Relaxed structures: amorphous As6Se67S27

A learned potential made each cell by melting and quenching, and DFT then relaxed it at 0 K.

A cell of the glass, with its volume free (6 As, 27 S and 67 Se atoms), relaxed in r2SCAN+rVV10:
100
Lattice="14.4391 0 0 0 14.4391 0 0 0 14.4391" pbc="T T T"
Se 8.972 6.479 0.414
Se 8.098 11.514 0.374
Se 12.289 10.437 0.627
Se 13.273 5.618 0.755
S 4.938 10.674 1.186
Se 5.873 6.391 1.307
Se 5.558 14.108 1.298
S 11.278 12.284 1.355
S 3.72 7.015 1.732
S 11.243 8.865 1.782
Se 1.236 12.696 1.786
Se 12.52 1.265 1.911
S 5.92 4.324 1.967
Se 1.223 8.902 2.062
As 10.948 3.973 2.327
Se 9.262 0.649 2.38
S 8.958 2.792 2.531
S 8.178 10.977 2.512
Se 9.741 6.035 2.65
S 0.071 1.525 2.774
Se 5.902 1.023 3.17
As 5.982 11.13 3.169
S 12.077 12.576 3.209
As 0.725 10.81 3.286
Se 0.081 6.521 3.501
Se 2.825 3.424 3.567
Se 0.761 14.079 3.664
Se 12.081 9.078 3.832
Se 3.67 1.273 3.934
S 5.827 8.934 3.906
S 6.498 4.447 4.009
Se 13.958 4.262 4.136
S 2.788 11.327 4.247
Se 11.028 11.079 4.496
S 9.543 14.403 4.537
Se 11.679 4.071 4.636
S 5.201 5.695 4.869
As 2.713 7.883 5.397
Se 3.362 4.547 5.543
Se 0.341 7.544 5.605
Se 7.986 0.861 5.737
Se 8.67 8.514 5.651
S 6.417 8.816 5.822
Se 2.858 10.189 6.128
S 0.087 1.627 6.449
Se 4.878 13.891 6.6
Se 9.091 2.757 6.677
S 14.15 11.429 6.808
Se 12.714 13.142 6.796
Se 5.983 11.844 6.886
S 2.826 13.484 7.35
Se 11.011 1.668 7.435
S 9.46 11.438 7.365
Se 1.24 3.054 7.535
S 9.354 9.379 7.53
S 3.331 7.395 7.582
Se 12.988 9.819 7.725
S 5.57 3.007 7.926
Se 13.797 0.258 8.134
S 14.067 4.497 8.316
Se 7.747 12.243 8.479
Se 1.502 7.688 8.762
S 6.856 1.9 8.967
Se 10.195 0.419 9.291
Se 5.211 4.885 9.302
Se 2.815 13.497 9.522
Se 0.851 5.613 9.722
Se 8.512 6.581 9.717
Se 13.567 9.73 9.999
Se 3.145 11.14 10.075
Se 6.246 9.57 10.272
S 5.685 1.234 10.593
Se 7.07 4.936 10.635
Se 5.886 13.539 10.744
Se 4.401 8.116 10.812
Se 10.624 1.988 10.955
Se 2.197 2.771 11.017
Se 8.088 8.41 11.111
S 11.974 10.828 11.057
Se 12.932 1.77 11.329
Se 12.713 12.886 11.254
Se 8.04 13.326 11.897
Se 1.569 0.744 12.214
Se 11.171 5.101 12.194
Se 3.09 11.539 12.357
S 3.476 3.744 12.473
Se 4.953 7.168 12.882
Se 1.641 6.86 13.06
Se 0.942 10.924 13.121
Se 8.058 0.872 13.163
As 13.249 4.274 13.157
Se 13.953 12.765 13.317
Se 9.4 4.553 13.619
Se 13.92 7.395 13.784
Se 5.832 1.087 13.896
Se 12.713 1.967 13.87
Se 2.157 3.663 14.261
Se 6.536 9.86 14.289
Se 2.362 1.31 14.356
As 3.223 8.265 14.353

A cell of the glass, with its volume free (6 As, 27 S and 67 Se atoms), relaxed in r2SCAN+rVV10:
100
Lattice="14.5528 0 0 0 14.5528 0 0 0 14.5528" pbc="T T T"
Se 3.569 3.935 0.086
Se 10.367 12.067 0.459
Se 1.691 12.113 0.552
Se 12.702 12.118 0.632
Se 6.769 7.966 0.799
Se 11.423 3.028 0.91
Se 12.792 7.742 0.931
S 5.243 12.076 1.191
Se 5.137 2.72 1.348
Se 14.344 4.899 1.427
Se 9.632 4.315 1.732
Se 0.666 2.809 2.019
Se 3.845 7.001 2.011
As 14.22 9.367 2.059
Se 6.933 13.095 2.255
Se 4.57 10.509 2.558
S 12.923 11.13 2.636
Se 7.261 7.037 2.883
Se 8.236 11.302 2.939
Se 1.602 14.121 3.274
Se 4.133 2.343 3.451
Se 10.968 7.006 3.481
S 13.883 2.296 3.722
S 10.324 4.935 3.738
Se 2.313 6.377 3.678
Se 3.911 0.066 3.775
As 1.602 11.77 3.841
Se 11.561 13.81 3.866
Se 8.972 8.209 3.992
Se 8.38 0.938 4.109
Se 10.702 1.411 4.09
Se 14.007 8.585 4.332
S 3.796 11.504 4.381
Se 1.732 8.378 4.792
Se 7.173 10.725 4.99
S 6.692 3.838 5.175
Se 0.278 3.234 5.447
Se 13.994 5.477 5.355
Se 7.405 1.877 5.991
Se 12.043 13.025 6.019
S 7.681 5.363 6.11
S 0.956 11.807 6.057
Se 14.305 13.606 6.368
Se 10.6 9.856 6.569
Se 8.776 11.313 6.615
Se 10.745 5.995 7.123
Se 2.654 0.571 7.337
Se 4.312 2.412 7.356
Se 4.811 9.756 7.393
Se 13.117 5.92 7.477
Se 6.303 6.137 7.611
S 13.169 1.648 7.92
Se 2.05 5.134 7.921
Se 4.102 11.875 7.934
S 3.098 7.067 8.096
Se 10.12 8.013 8.057
Se 9.983 0.902 8.547
S 0.354 9.334 8.801
As 0.451 2.525 8.874
S 3.501 3.696 8.87
Se 6.58 9.29 9.047
S 9.931 2.973 9.224
S 1.786 0.688 9.323
Se 12.107 0.294 9.353
Se 0.616 11.412 9.543
Se 7 4.819 9.576
As 7.085 12.793 9.811
S 2.924 7.684 10.022
Se 2.914 11.57 9.97
Se 9.483 12.431 10.211
S 0.886 8.054 10.277
S 6.189 10.81 10.522
S 12.219 6.457 10.743
Se 9.654 10.183 10.784
S 10.263 5.997 10.852
Se 4.611 0.111 10.972
Se 14.292 3.075 11.127
As 8.788 2.858 11.21
S 5.821 5.744 11.171
Se 5.01 2.36 11.593
Se 1.665 4.217 11.828
Se 12.463 8.39 11.842
S 6.381 13.613 11.813
Se 14.339 14.032 11.775
S 7.039 7.195 12.008
Se 12.221 13.305 12.425
Se 9.318 0.869 12.5
Se 10.073 4.456 12.484
Se 8.494 10.116 12.849
As 2.959 2.407 12.866
S 11.377 0.685 13.224
Se 1.749 10.693 13.199
Se 14.033 7.816 13.458
Se 3.562 9.252 13.495
S 0.429 0.359 13.733
Se 7.947 6.421 13.874
S 2.203 14.049 14.142
S 12.838 4.348 14.421
Se 2.777 7.242 14.436
S 9.982 9.951 14.418

A cell of the glass, with its volume free (6 As, 27 S and 67 Se atoms), relaxed in r2SCAN+rVV10:
100
Lattice="14.436 0 0 0 14.436 0 0 0 14.436" pbc="T T T"
Se 0.474 13.259 0.32
Se 2.178 9.994 0.457
Se 7.531 11.585 0.537
S 6.789 5.298 0.845
Se 12.072 7.382 0.976
S 4.32 13.039 0.955
Se 0.104 3.187 1.218
S 10.279 6.089 1.198
S 3.181 0.231 1.387
Se 6.527 1.075 1.644
Se 11.501 9.407 1.973
Se 3.481 11.295 2.045
Se 4.215 4.13 2.099
S 7.047 6.702 2.196
Se 7.991 2.714 2.545
Se 0.066 5.002 2.695
Se 6.917 11.444 2.795
Se 1.668 8.841 2.895
Se 11.737 13.66 3.022
Se 10.139 5.27 3.24
S 11.387 3.438 3.322
Se 5.045 7.208 3.29
Se 9.441 13.869 3.328
Se 2.718 2.882 3.386
Se 3.883 0.838 3.457
Se 0.198 10.394 3.765
Se 0.34 0.056 4.017
Se 8.912 11.629 3.997
Se 12.594 9.265 4.056
Se 13.203 3.981 4.41
Se 7.829 2.285 4.835
Se 6.063 8.666 4.771
As 12.58 0.102 5.112
S 1.55 13.195 5.289
Se 6.539 4.177 5.467
S 10.144 8.133 5.688
Se 8.751 6.519 6.197
S 13.005 12.654 6.34
Se 2.777 0.365 6.352
Se 4.49 3.489 6.365
Se 6.667 7.483 6.74
Se 10.929 11.984 6.657
S 6.32 12.923 6.706
Se 14.354 6.275 6.826
Se 6.989 10.902 7.237
As 9.68 0.591 7.272
Se 11.523 8.516 7.412
Se 0.47 10.083 7.378
Se 2.61 10.881 7.561
Se 13.783 3.305 7.775
S 12.368 6.505 7.802
S 4.035 9.14 8.011
Se 7.65 1.51 8.244
Se 1.633 3.168 8.242
Se 1.502 6.892 8.422
S 10.206 13.113 8.422
Se 3.027 14.226 8.568
Se 12.809 1.275 8.704
Se 10.663 2.251 8.704
Se 4.781 3.161 8.691
As 6.179 14.1 8.664
S 5.514 10.236 8.818
Se 14.081 9.617 9.563
Se 0.987 0.271 9.699
S 4.266 5.044 9.684
As 1.955 4.967 9.903
S 7.291 12.791 10.158
Se 10.122 7.756 10.285
Se 8.547 9.448 10.447
As 13.421 11.816 10.419
S 0.986 12.802 10.825
Se 13.464 5.279 10.968
Se 10.392 10.675 11.515
Se 9.85 14.426 11.501
S 10.204 4.568 11.738
S 3.313 2.137 11.816
Se 5.842 13.029 11.82
Se 11.968 0.841 11.948
Se 0.26 7.229 11.956
S 14.168 3.695 12.245
Se 4.619 9.1 12.229
S 6.965 3.983 12.39
Se 10.395 6.701 12.403
S 2.783 0.459 12.637
Se 6.312 0.751 12.632
Se 13.549 10.727 12.605
S 9.745 12.438 12.602
Se 3.079 10.803 12.743
S 8.909 3.619 12.97
Se 6.511 6.064 13.076
Se 0.703 0.808 13.486
Se 3.147 5.977 13.517
S 0.941 6.534 13.865
S 13.064 12.36 13.999
As 12.798 3.842 14.099
Se 11.963 1.537 14.225
Se 3.481 3.796 14.247
S 7.739 9.515 14.245
Se 7.97 0.495 14.289
Se 5.687 8.707 14.286

A cell of the glass, with its volume free (6 As, 27 S and 67 Se atoms), relaxed in r2SCAN+rVV10:
100
Lattice="14.3721 0 0 0 14.3721 0 0 0 14.3721" pbc="T T T"
S 0.365 10.625 0.094
As 5.569 12.876 0.25
Se 4.891 0.822 0.451
S 7.721 13.224 0.849
Se 1.352 3.129 1.032
Se 5.771 8.788 0.987
Se 2.176 13.219 1.007
Se 3.821 9.95 1.593
Se 12.212 12.927 1.604
Se 9.991 5.704 1.706
S 0.997 11.523 1.817
Se 0.972 7.46 2.078
Se 12.99 7.719 2.306
Se 11.231 10.935 2.273
Se 5.734 5.295 2.438
Se 4.64 12.032 2.359
Se 5.469 1.567 2.598
Se 6.503 7.56 2.813
Se 9.198 3.853 2.903
As 2.227 3.238 3.297
Se 12.873 9.736 3.508
Se 3.47 1.183 3.72
S 0.4 2.034 3.967
Se 11.161 3.141 3.958
S 9.716 13.945 4.052
Se 1.588 7.919 4.274
Se 11.846 14.174 4.362
Se 10.228 7.302 4.479
Se 6.178 4.578 4.636
Se 6.688 11.03 4.825
Se 1.895 12.627 4.836
Se 8.719 1.279 5.205
Se 1.041 5.941 5.5
S 6.795 0.383 5.618
Se 2.925 10.619 5.598
Se 12.625 12.191 5.587
Se 8.364 7.919 5.825
Se 4.329 3.853 5.909
Se 11.881 6.419 5.906
Se 4.262 7.536 5.939
Se 0.031 2.762 6.024
S 8.308 10.152 6.012
As 11.24 4.099 6.233
Se 0.218 13.151 6.397
Se 8.919 4.631 6.532
Se 4.963 11.409 6.465
As 3.041 5.699 6.884
Se 2.061 1.841 7.021
Se 13.209 9.369 7.015
S 5.894 7.315 7.377
S 11.098 9.54 7.536
Se 6.807 13.955 7.738
Se 11.694 0.323 7.877
Se 8.098 3.17 8.169
Se 9.956 13.159 8.231
S 4.787 0.263 8.275
S 13.762 4.282 8.751
Se 1.656 8.47 8.759
S 13.876 8.336 8.928
Se 10.803 11.107 9.079
Se 1.39 1.349 9.166
Se 5.216 8.47 9.199
S 2.115 10.592 9.302
Se 5.02 2.17 9.373
S 8.456 7.73 9.438
Se 11.768 3.849 9.564
Se 12.329 1.046 10.015
Se 1.028 3.56 10.024
S 8.003 4.229 10.099
S 6.178 5.133 10.236
Se 10.256 6.786 10.318
Se 7.451 11.221 10.519
Se 13.85 13.537 10.496
As 6.66 7.34 10.771
Se 5.323 12.076 10.825
S 2.245 10.721 11.327
S 4.809 1.428 11.452
Se 11.397 8.475 11.463
Se 12.741 11.812 11.558
Se 4.299 10.186 11.916
S 6.565 0.554 11.966
S 9.601 1.933 12.012
Se 8.95 12.35 11.975
Se 12.899 5.11 12.097
S 2.684 6.572 12.124
S 0.933 7.574 12.601
Se 13.576 2.972 12.76
Se 7.684 2.183 13.05
S 7.903 6.151 13.35
S 8.543 8.3 13.443
Se 10.87 0.879 13.492
S 14.072 6.345 13.62
S 10.5 8.345 13.585
Se 9.704 5.083 13.807
As 13.386 12.332 13.878
Se 3.63 5.979 14.035
Se 3.245 3.655 14.124
Se 0.376 14.278 14.113
Se 8.667 11.545 14.163
S 12.066 2.504 14.358

A cell of the glass, with its volume free (6 As, 27 S and 67 Se atoms), relaxed in r2SCAN+rVV10:
100
Lattice="14.4345 0 0 0 14.4345 0 0 0 14.4345" pbc="T T T"
Se 8.412 9.472 -0.001
Se 11.71 8.127 0.194
Se 4.057 12.515 0.379
S 14.412 4.724 0.525
Se 5.841 3.541 0.63
Se 7.748 11.629 0.616
Se 7.529 2.123 1.004
As 1.627 10.356 1.11
Se 4.036 10.341 1.19
Se 2.801 7.05 1.276
Se 12.347 9.877 1.644
S 10.639 14.118 1.564
Se 12.509 4.761 1.676
S 1.201 8.302 2.03
Se 12.691 13.345 1.968
S 6.748 6.613 2.191
Se 9.268 12.5 2.211
Se 6.641 0.29 2.733
Se 12.469 2.698 2.785
Se 2.122 3.796 3.001
Se 1.126 11.631 3.122
Se 9.24 4.539 3.324
Se 6.244 8.431 3.259
S 7.156 5.149 3.593
Se 5.924 11.864 3.748
Se 11.903 8.958 3.782
Se 8.426 9.301 3.775
Se 5.196 1.532 3.951
Se 1.358 0.559 4.146
Se 3.897 4.708 4.236
Se 14.112 6.403 4.653
S 3.09 6.698 4.805
Se 2.486 10.699 4.79
Se 13.26 3.169 4.926
S 13.755 8.644 4.907
As 1.222 2.811 4.999
Se 11.39 12.186 5.112
As 8.469 1.666 5.229
Se 10.43 5.49 5.174
As 7.773 11.098 5.184
Se 4.133 12.317 5.191
S 14.343 14.2 5.588
S 6.369 2.214 5.793
S 1.436 6.333 5.968
S 10.996 14.195 5.973
Se 13 11.334 6.583
Se 8.883 14.155 6.648
S 9.102 4.788 6.779
Se 7.42 7.873 6.883
Se 11.068 8.182 6.908
Se 6.429 9.973 6.915
S 9.375 2.797 7.036
As 1.075 13.743 7.487
Se 2.743 1.048 7.647
Se 12.873 5.352 7.968
S 9.216 7.958 8.135
Se 3.334 8.657 8.073
Se 11.929 10.009 8.2
Se 12.832 1.947 8.262
Se 1.066 9.165 8.41
S 14.249 3.753 8.469
S 6.466 13.57 8.587
Se 4.51 12.557 8.91
Se 13.973 0.203 9.22
Se 9.183 11.54 9.203
S 3.989 5.302 9.252
Se 1.265 11.186 9.606
Se 11.075 12.957 9.599
Se 3.318 14.421 9.681
Se 4.014 7.426 9.947
Se 11.688 5.479 10.078
S 7.648 12.885 10.098
Se 2.599 4.137 10.501
S 11.426 7.584 10.58
Se 7.812 6.617 10.669
Se 6.944 8.757 11.143
Se 9.687 2.168 11.342
Se 13.297 8.526 11.295
S 7.534 1.805 11.893
Se 1.59 10.621 11.863
Se 10.782 13.466 11.87
As 4.357 3.757 12.138
Se 8.809 9.782 12.127
S 3.769 10.27 12.063
Se 1.566 1.398 12.2
Se 7.387 5.292 12.533
Se 4.731 12.162 12.5
Se 13.865 2.029 13.007
S 13.951 4.222 13.026
S 11.229 11.645 13.03
S 10.673 4.994 13.064
Se 4.491 6.053 13.065
S 10.571 2.947 13.205
S 13.25 11.504 13.29
Se 2.315 6.841 13.351
Se 13.575 7.48 13.384
Se 7.501 0.439 13.545
Se 3.204 2.281 13.683
S 9.025 5.759 13.974
Se 13.824 13.377 14.359

A cell of the glass, with its volume free (6 As, 27 S and 67 Se atoms), relaxed in r2SCAN+rVV10:
100
Lattice="14.4481 0 0 0 14.4481 0 0 0 14.4481" pbc="T T T"
Se 12.567 7.368 0.438
S 6.316 7.779 0.503
Se 6.524 2.682 0.676
S 14.02 1.086 0.763
Se 13.254 3.149 0.84
S 0.677 9.822 0.784
Se 9.243 5.907 1.159
Se 9.614 12.229 1.257
S 10.212 2.179 1.418
S 6.019 11.221 1.412
Se 3.067 1.639 1.65
Se 0.909 11.923 1.617
Se 6.93 0.64 1.936
Se 5.216 6.414 1.905
Se 11.921 12.141 2.041
Se 1.381 6.479 2.078
Se 4.607 12.665 2.334
Se 0.993 0.818 2.43
S 3.427 3.546 2.689
Se 3.319 7.631 2.694
Se 8.506 8.722 2.763
S 9.908 4.736 3.012
Se 10.954 8.744 2.97
Se 10.161 0.861 3.132
Se 2.644 11.582 3.149
Se 0.805 4.968 3.855
Se 12.307 1.143 4.102
Se 6.951 1.402 4.133
Se 13.013 5.49 4.144
S 11.631 12.109 4.147
Se 7.851 10.388 4.345
As 5.771 9.192 4.419
Se 8.512 5.256 4.558
Se 11.594 9.851 4.819
Se 4.733 1.088 4.925
Se 3.776 3.178 4.893
S 9.349 7.027 5.665
S 4.597 10.678 5.727
As 11.633 2.538 5.937
Se 5.945 12.4 5.911
Se 1.388 14.366 5.929
Se 6.129 7.352 5.999
Se 0.566 10.752 6.008
Se 3.815 6.863 6.146
Se 12.765 6.945 6.077
Se 13.954 2.856 6.633
S 10.826 6.266 6.847
Se 1.946 12.438 7.089
Se 10.943 0.574 7.178
Se 7.898 2.971 7.358
Se 1.202 9.102 7.481
As 14.33 0.713 7.636
S 7.145 11.946 7.697
Se 11.855 11.806 7.825
S 6.35 1.632 8.058
Se 3.466 6.788 8.442
Se 7.62 5.036 8.54
Se 12.191 9.555 8.469
S 3.477 4.531 8.687
Se 12.045 4.19 9.101
Se 1.49 1.748 9.186
S 10.221 12.463 9.187
Se 3.106 0.089 9.321
Se 14.298 9.571 9.428
Se 6.1 12.882 9.411
As 10.462 1.365 9.454
Se 7.225 0.445 9.789
Se 6.622 8.465 9.794
S 12.417 2.275 10.144
Se 4.741 3.864 10.329
S 10.816 5.475 10.428
S 10.931 13.821 10.523
Se 8.753 4.696 10.563
Se 7.938 10.217 10.603
As 1.555 13.081 10.563
Se 2.924 11.03 10.74
Se 9.905 9.146 11.303
Se 2.002 6.774 11.35
Se 5.179 7.91 11.56
Se 14.126 6.442 11.697
Se 3.122 3.413 12.038
S 14.022 4.316 12.174
Se 4.953 14.433 12.428
S 1.494 14.068 12.579
S 2.736 10.401 12.802
S 9.636 2.431 12.921
Se 7.359 2.077 13.042
Se 6.687 6.789 13.052
Se 0.516 10.018 13.088
Se 6.8 13.212 13.301
S 12.069 8.866 13.353
Se 2.856 6.896 13.477
S 9.924 11.616 13.647
As 9.849 9.328 13.694
Se 3.833 4.634 13.824
S 5.901 11.252 13.81
Se 3.219 13.67 13.905
S 10.456 1.019 14.085
S 0.35 4.185 14.099
Se 11.13 5.589 14.296
